Relaxed surfaces of VNbO5 (P4/n)

Miller indices refer to the conventional cell with roughly a = 6.6 Å, c = 4.1 Å. A slab's termination, or an adsorbate's site, needn't be the most stable one. Unless it was free, the lattice is the bulk crystal's, which may come from another functional.

A (001) slab (6 Nb, 30 O and 6 V atoms), relaxed in r2SCAN:
42
Lattice="6.7069 0 0 0 6.7069 0 0 0 29.0107" pbc="T T F"
O 5.03 5.03 7.237
Nb 5.03 5.03 8.923
O 5.174 0.312 9.273
O 4.887 3.041 9.273
O 0.312 4.887 9.273
O 3.041 5.174 9.273
V 5.03 1.677 10.252
V 1.677 5.03 10.252
O 3.587 1.533 11.191
O 6.474 1.82 11.191
O 1.82 3.587 11.191
O 1.533 6.474 11.191
O 5.03 5.03 11.449
Nb 1.677 1.677 11.692
Nb 5.03 5.03 13.194
O 1.677 1.677 13.438
O 5.194 0.29 13.527
O 4.866 3.064 13.527
O 0.29 4.866 13.527
O 3.064 5.194 13.527
V 5.03 1.677 14.505
V 1.677 5.03 14.505
O 3.643 1.513 15.484
O 6.417 1.841 15.484
O 1.841 3.643 15.484
O 1.513 6.417 15.484
O 5.03 5.03 15.573
Nb 1.677 1.677 15.817
Nb 5.03 5.03 17.318
O 1.677 1.677 17.562
O 5.174 0.233 17.82
O 4.887 3.12 17.82
O 0.233 4.887 17.82
O 3.12 5.174 17.82
V 5.03 1.677 18.758
V 1.677 5.03 18.758
O 3.666 1.533 19.738
O 6.395 1.82 19.738
O 1.82 3.666 19.738
O 1.533 6.395 19.738
Nb 1.677 1.677 20.088
O 1.677 1.677 21.774
